Relaxed structures from a DFT study of amorphous Mo72N18O10; melt-quenched

They can include metastable forms, forms that only their symmetry keeps from distorting, and reference structures, such as a clean host or a free molecule. Many lattices were held, and may come from another functional. Learned potentials proposed many of the starting structures, and made any amorphous part.

A cell of the glass (101 Mo, 25 N and 14 O atoms), relaxed in PBEsol with its volume free:
140
Lattice="12.2281 0 0 0 12.2281 0 0 0 12.2281" pbc="T T T"
Mo 4.959 1.034 0.141
Mo 9.943 10.996 0.133
Mo 5.324 4.126 0.23
Mo 1.168 2.7 0.295
Mo 2.706 5.093 0.359
O 2.386 7.228 0.418
Mo 5.78 9.531 0.586
Mo 9.043 1.515 0.729
Mo 8.165 4.137 0.714
Mo 0.135 5.445 0.813
Mo 3.025 9.186 0.856
N 4.508 5.803 0.984
Mo 0.434 9.582 1.095
O 10.594 6.559 1.194
N 10.652 0.277 1.41
N 11.929 3.611 1.455
Mo 7.217 11.974 1.507
O 9.071 8.763 1.562
Mo 2.381 11.688 1.564
Mo 3.352 2.225 1.743
Mo 5.977 6.992 1.781
Mo 6.314 2.317 1.855
Mo 8.744 6.829 2.169
Mo 10.221 4.571 2.258
N 5.906 10.582 2.405
Mo 11.313 1.939 2.466
Mo 1.842 6.914 2.546
N 0.158 8.106 2.524
Mo 12.181 11.571 2.46
Mo 1.339 4.239 2.824
Mo 4.111 4.867 2.797
Mo 10.635 9.107 2.808
Mo 7.574 9.436 2.77
Mo 9.375 11.823 2.847
Mo 4.85 0.037 2.923
Mo 4.264 9.406 2.974
O 2.857 0.68 3.072
Mo 8.876 2.555 3.147
Mo 7.021 4.695 3.105
N 3.067 3.278 3.507
Mo 11.421 6.456 3.465
Mo 1.422 9.494 3.61
N 5.594 6.05 3.705
N 6.942 2.632 3.816
O 0.306 2.774 3.855
Mo 7.186 0.538 4.186
Mo 4.978 2.619 4.238
Mo 3.911 7.073 4.341
Mo 6.82 7.581 4.293
N 1.022 11.4 4.291
N 1.824 7.659 4.583
Mo 8.858 5.284 4.653
Mo 0.476 1.001 4.796
Mo 9.66 8.008 4.769
Mo 11.249 10.658 4.805
Mo 8.509 10.356 4.889
Mo 3.169 11.748 4.853
Mo 10.099 0.905 4.99
Mo 11.03 3.715 4.961
Mo 5.535 10.202 5.029
Mo 1.18 5.79 5.157
Mo 2.724 3.952 5.411
N 4.023 1.414 5.586
Mo 7.67 2.723 5.731
Mo 5.773 5.307 5.758
Mo 2.948 9.03 5.799
N 6.99 11.418 5.757
O 1.466 2.44 5.906
Mo 0.011 8.138 5.856
O 9.304 3.876 6.142
Mo 10.928 5.956 6.29
N 10.156 11.54 6.39
Mo 5.492 0.357 6.505
Mo 1.187 10.951 6.456
Mo 8.024 7.077 6.602
O 9.039 8.996 6.618
N 4.054 4.519 6.706
Mo 5.394 8.246 6.651
Mo 8.343 0.277 6.797
O 11.251 2.49 6.805
Mo 5.177 2.857 7
Mo 2.661 1.274 7.101
Mo 3.605 6.415 7.062
Mo 11.664 0.462 7.304
Mo 0.577 3.77 7.282
Mo 10.897 9.849 7.39
N 2.365 7.894 7.473
Mo 4 10.803 7.545
N 6.235 4.581 7.679
N 9.484 6.258 7.745
Mo 8.232 4.605 7.776
N 11.744 7.849 7.897
Mo 7.372 9.185 7.856
Mo 1.171 6.269 8.069
O 8.289 10.994 8.246
O 9.417 1.342 8.293
Mo 2.973 3.757 8.369
Mo 1.12 9.13 8.373
Mo 7.24 1.874 8.473
Mo 6.018 6.458 8.458
N 5.327 9.596 8.558
Mo 10.779 2.869 8.789
Mo 2.008 11.797 8.798
Mo 6.384 11.451 8.916
Mo 11.024 5.956 9.041
Mo 3.689 8.265 9.081
Mo 4.374 1.188 9.2
Mo 8.551 7.138 9.418
Mo 5.737 3.815 9.503
Mo 11.514 11.265 9.493
Mo 0.676 1.818 9.732
Mo 9.118 9.917 9.783
Mo 3.675 5.555 9.912
N 7.632 0.526 10.001
Mo 11.236 8.367 9.957
Mo 8.759 4 10.168
Mo 6.294 8.764 10.223
Mo 9.661 0.947 10.318
Mo 0.887 4.427 10.294
N 10.821 4.425 10.321
Mo 4.277 10.629 10.426
N 0.84 12.013 10.529
Mo 1.374 6.916 10.784
Mo 1.49 10.029 10.854
Mo 3.401 2.98 10.96
Mo 6.942 6.075 11.078
N 6.935 4.022 11.21
Mo 7.098 1.983 11.293
Mo 2.579 0.536 11.361
Mo 7.559 11.284 11.405
O 10.141 9.193 11.476
Mo 9.904 5.936 11.629
Mo 4.258 7.301 11.637
O 0.28 8.465 11.557
Mo 10.926 3.115 11.837
Mo 8.312 8.431 11.905
N 6.255 7.702 12.042
N 3.026 10.844 11.984
O 5.471 11.353 12.003
Mo 12.004 0.47 12.103

A cell of the glass (101 Mo, 25 N and 14 O atoms), relaxed in PBEsol with its volume free:
140
Lattice="12.218 0 0 0 12.218 0 0 0 12.218" pbc="T T T"
Mo 0.193 12.196 0.19
Mo 4.069 3.573 0.333
Mo 7.671 9.595 0.259
Mo 11.894 8.871 0.363
Mo 11.055 2.319 0.511
Mo 6.215 1.847 0.702
Mo 1.42 2.848 0.837
Mo 9.69 7.082 0.932
Mo 11.304 4.771 0.984
Mo 6.95 6.884 1.023
Mo 2.197 8.285 1.03
Mo 4.926 8.791 0.953
O 7.736 3.388 1.063
O 2.042 11.739 1.151
N 11.359 10.637 1.252
Mo 3.563 0.931 1.417
Mo 5.471 11.357 1.409
O 2.5 4.402 1.512
N 0.228 1.417 1.716
Mo 8.092 12.093 1.824
N 5.048 6.797 1.909
N 4.729 2.549 1.985
Mo 3.083 6.262 2.196
Mo 0.085 7.045 2.218
Mo 9.724 9.58 2.165
Mo 10.696 0.133 2.283
Mo 9.208 2.819 2.342
O 7.844 5.646 2.55
Mo 3.072 10.418 2.453
N 10.163 7.466 2.808
Mo 7.01 9.66 2.843
O 11.813 5.037 2.929
Mo 1.294 0.303 3.052
Mo 0.073 9.941 3.066
Mo 12.098 2.845 3.222
Mo 3.003 2.895 3.246
N 6.546 11.699 3.187
Mo 5.801 1.476 3.34
Mo 5.964 5.518 3.256
Mo 9.789 5.196 3.426
Mo 8.132 7.466 3.468
Mo 5.009 7.985 3.647
N 10.5 1.696 3.71
O 3.952 4.754 3.692
O 6.152 3.557 3.829
Mo 1.96 8.044 3.836
Mo 8.679 0.882 4.111
Mo 3.565 0.556 4.202
N 3.551 9.413 4.223
N 1.482 3.454 4.438
Mo 5.143 10.768 4.438
Mo 0.911 5.463 4.501
Mo 9.62 10.658 4.453
Mo 10.954 8.017 4.551
Mo 11.713 0.453 4.887
O 7.001 1.679 5.049
N 0.51 9.07 4.967
N 1.644 0.421 5.109
Mo 1.98 10.574 5.148
Mo 7.574 3.745 5.238
Mo 3.32 6.091 5.216
Mo 10.088 2.922 5.314
Mo 4.757 3.859 5.386
O 8.212 11.76 5.578
Mo 8.577 6.624 5.674
Mo 6.806 8.776 5.651
N 9.282 4.717 5.767
Mo 2.598 2.233 6.04
Mo 0.248 3.108 6.07
Mo 11.118 5.611 6.108
Mo 6.008 6.307 6.124
Mo 3.792 8.559 6.113
Mo 11.51 10.355 6.066
Mo 5.298 1.232 6.302
N 10.231 7.51 6.428
Mo 1.088 7.599 6.372
Mo 8.211 1.296 6.803
Mo 9.139 9.181 6.835
Mo 4.097 11.33 6.837
Mo 6.831 11.076 6.889
Mo 1.111 0.221 7.092
N 4.978 4.876 7.21
Mo 1.795 4.968 7.169
O 10.239 10.892 7.464
Mo 6.498 3.256 7.616
Mo 10.648 1.789 7.699
N 0.195 6.221 7.67
Mo 8.658 4.627 7.791
O 12.053 8.889 7.763
Mo 1.837 9.61 7.865
Mo 3.785 3.388 8.039
Mo 5.64 8.904 8.019
Mo 3.731 6.542 8.09
Mo 7.693 7.161 8.251
N 3.61 8.67 8.338
Mo 11.549 4.511 8.534
Mo 10.711 7.306 8.476
Mo 3.488 0.858 8.571
N 12.142 0.752 8.669
Mo 1.164 2.464 8.667
N 9.868 3.361 8.729
Mo 6.188 0.368 8.764
N 9.119 8.595 8.839
Mo 9.149 11.831 8.769
Mo 5.962 5.301 9.062
Mo 7.61 9.908 9.218
Mo 8.351 2.103 9.385
Mo 1.215 6.578 9.398
Mo 3.72 10.501 9.386
Mo 1.115 11.821 9.809
Mo 0.214 9.086 9.913
Mo 5.456 2.675 10.134
Mo 2.953 4.65 10.113
O 4.616 6.906 10.067
O 10.72 10.392 10.071
Mo 11.074 1.215 10.392
Mo 3.055 8.147 10.536
N 2.941 12.214 10.452
Mo 8.383 6.032 10.617
N 9.24 0.44 10.654
Mo 10.025 3.941 10.679
Mo 6.348 7.686 10.734
Mo 0.461 3.855 10.766
Mo 9.794 8.7 10.77
Mo 2.588 2.043 10.94
N 4.962 4.54 10.946
Mo 5.59 10.087 10.931
Mo 11.461 6.51 11.084
Mo 4.776 0.43 11.197
N 1.119 7.763 11.346
Mo 7.386 12.044 11.304
O 0.904 10.439 11.376
Mo 6.863 4.353 11.7
N 8.249 7.75 11.766
Mo 3.047 10.581 11.933
Mo 9.989 11.089 11.947
Mo 8.665 1.972 12.044
N 9.906 5.468 11.954
Mo 4.503 6.24 12.107
Mo 1.649 5.794 12.211

A cell of the glass (101 Mo, 25 N and 14 O atoms), relaxed in PBEsol with its volume free:
140
Lattice="12.2415 0 0 0 12.2415 0 0 0 12.2415" pbc="T T T"
Mo 11.095 7.645 0.07
Mo 1.398 9.176 0.157
N 4.387 0.755 0.279
Mo 5.717 5.216 0.37
N 4.063 3.985 0.611
Mo 8.642 6.021 0.573
Mo 7.134 10.648 0.669
Mo 3.707 10.962 0.794
Mo 1.196 6.417 0.943
Mo 11.275 1.181 1.13
Mo 3.22 2.256 1.192
Mo 6.444 7.733 1.226
Mo 6.178 1.022 1.297
Mo 0.808 3.5 1.398
Mo 7.214 3.456 1.387
Mo 1.436 12.185 1.359
N 4.669 6.72 1.466
Mo 11.5 10.4 1.583
N 10.063 6.962 1.787
Mo 3.329 8.33 1.817
Mo 9.184 8.915 1.756
O 5.381 11.441 1.913
Mo 3.192 5.379 1.962
N 8.897 4.354 2.141
Mo 10.866 4.991 2.063
Mo 9.004 11.758 2.133
Mo 9.329 2.232 2.517
O 5.754 2.63 2.546
O 3.088 0.766 2.609
Mo 11.892 7.582 2.599
N 7.711 10.177 2.635
O 2.447 3.6 2.753
Mo 7.282 5.725 2.862
Mo 5.613 9.734 2.943
Mo 1.38 9.911 2.939
Mo 4.907 7.157 3.533
Mo 11.758 0.134 3.587
Mo 11.551 2.855 3.64
Mo 1.042 5.064 3.572
Mo 4.82 0.156 3.707
N 8.542 0.709 3.764
N 5.637 5.197 3.755
Mo 9.646 6.866 3.825
Mo 7.572 8.4 3.838
Mo 6.951 1.885 3.977
O 0.936 1.533 4.062
Mo 2.05 7.223 4.24
N 0.326 8.571 4.227
Mo 10.788 9.697 4.233
Mo 9.041 4.239 4.27
Mo 3.481 9.465 4.312
Mo 2.203 12.16 4.293
Mo 7.404 11.271 4.513
Mo 3.942 4.756 4.606
O 8.839 9.764 4.829
O 10.415 11.668 4.868
N 0.345 3.832 5.111
Mo 9.77 1.485 5.215
N 6.297 0.444 5.403
N 10.249 5.636 5.362
Mo 6.472 5.99 5.527
Mo 11.715 7.083 5.485
O 8.273 7.338 5.5
Mo 5.611 8.818 5.745
Mo 0.881 9.822 5.739
N 2.774 10.771 5.676
N 3.674 3.332 5.905
Mo 4.74 11.378 5.94
Mo 0.421 1.896 6.02
Mo 3.741 6.765 6.126
Mo 5.174 1.964 6.167
O 8.071 4.822 6.154
Mo 1.407 5.078 6.318
Mo 11.087 4.211 6.496
Mo 7.886 9.371 6.547
Mo 11.573 11.675 6.523
Mo 7.672 2.868 6.592
N 8.641 1.169 7.099
Mo 9.31 6.34 7.119
Mo 2.058 11.994 7.123
Mo 2.55 2.411 7.233
Mo 3.176 9.319 7.156
O 9.892 10.772 7.22
Mo 4.844 4.451 7.258
Mo 1.101 7.67 7.397
Mo 10.748 8.938 7.38
Mo 6.877 0.019 7.462
Mo 10.486 1.765 7.739
Mo 6.215 7.203 7.786
O 3.031 7.417 7.93
N 7.594 10.415 8.216
Mo 7.53 4.88 8.338
N 3.574 10.891 8.262
Mo 4.332 0.468 8.394
Mo 11.717 6.159 8.487
Mo 5.552 10.095 8.494
Mo 0.757 3.643 8.577
N 10.1 7.461 8.722
Mo 0.704 10.177 8.657
Mo 5.983 2.607 8.815
Mo 2.653 5.571 8.832
Mo 8.294 8.454 8.94
Mo 0.602 0.863 8.98
Mo 10.571 11.396 9.027
Mo 8.233 1.642 9.237
Mo 9.965 3.973 9.164
O 11.513 2.531 9.349
Mo 4.345 7.708 9.405
Mo 3.238 2.944 9.53
N 6.262 8.429 9.592
N 0.862 5.3 9.826
Mo 5.122 5.081 9.91
O 1.635 11.575 9.98
N 4.716 1.537 10.059
Mo 10.809 8.934 10.072
Mo 7.828 11.002 10.113
Mo 3.393 10.271 10.187
Mo 9.468 6.196 10.34
O 1.547 9.183 10.269
N 9.212 0.151 10.411
Mo 1.278 7.205 10.469
Mo 6.835 6.789 10.699
Mo 10.758 1.386 10.806
Mo 7.538 3.961 10.849
Mo 5.718 12.12 10.837
Mo 3.022 0.532 11.03
Mo 5.498 9.309 11.313
Mo 1.274 2.245 11.428
Mo 0.234 11.619 11.427
Mo 2.605 4.616 11.513
Mo 11.994 4.899 11.487
Mo 8.499 8.633 11.597
Mo 5.204 2.673 11.666
Mo 3.694 7.068 11.751
N 11.652 9.666 11.858
Mo 9.887 10.984 11.877
Mo 8.222 1.152 12.106
N 11.666 2.889 12.089
Mo 9.697 3.526 12.119
N 3.532 9.19 12.114
